Relaxed crystal structures

Hf4Nb4C3N (Pm), no spin, relaxed in r2SCAN:
{"group": "Pm", "cell": {"a": 5.121, "b": 6.421, "c": 5.441, "beta": 90.2}, "sites": [["Hf", "1a", 0, 0, 0], ["Hf", "1b", 0.0029, 0.5, 0.0016], ["Hf", "2c", 0.0319, 0.2516, 0.5018], ["Nb", "1a", 0.532, 0, 0.3466], ["Nb", "1b", 0.5295, 0.5, 0.3483], ["Nb", "2c", 0.5003, 0.2528, 0.847], ["C", "1a", 0.2771, 0, 0.6746], ["C", "2c", 0.755, 0.2511, 0.1754], ["N", "1b", 0.2703, 0.5, 0.6743]]}
